Relaxed structures from a DFT study of gaseous AuMe(CNMe); name: methyl(methyl isocyanide)gold

They can include metastable forms and fragments. An ion may have rearranged or come apart. Learned potentials proposed many of the starting structures.

The neutral form of AuMe(CNMe) (1 Au, 3 C, 6 H and 1 N atoms, singlet), relaxed in ωB97X-D3(BJ):
11
pbc="F F F"
Au 1.085 -0.265 -0.794
C 2.711 -0.653 -1.989
H 3.616 -0.181 -1.594
H 2.903 -1.728 -2.062
H 2.556 -0.275 -3.004
C -0.489 0.114 0.36
N -1.404 0.337 1.03
C -2.531 0.611 1.857
H -2.754 1.677 1.819
H -3.389 0.044 1.495
H -2.304 0.32 2.882

The cation of AuMe(CNMe) (1 Au, 3 C, 6 H and 1 N atoms, charge +1, doublet), relaxed in ωB97X-D3(BJ):
11
pbc="F F F"
Au 0.931 -0.403 -0.985
C 2.335 -1.006 -2.468
H 1.934 -1.972 -2.777
H 2.251 -0.2 -3.197
H 3.263 -1.037 -1.898
C -0.414 0.176 0.436
N -1.168 0.502 1.234
C -2.113 0.912 2.234
H -1.651 0.792 3.213
H -2.369 1.955 2.058
H -2.998 0.282 2.149

The anion of AuMe(CNMe) (1 Au, 3 C, 6 H and 1 N atoms, charge -1, doublet), relaxed in ωB97X-D3(BJ):
11
pbc="F F F"
Au 0.986 -0.612 -0.089
C 1.921 -1.588 -1.682
H 1.462 -2.567 -1.878
H 1.849 -1.01 -2.614
H 2.99 -1.766 -1.495
C 0.131 0.312 1.494
N -0.772 0.984 2.003
C -1.918 1.465 1.208
H -1.96 2.559 1.255
H -1.841 1.147 0.159
H -2.848 1.076 1.639
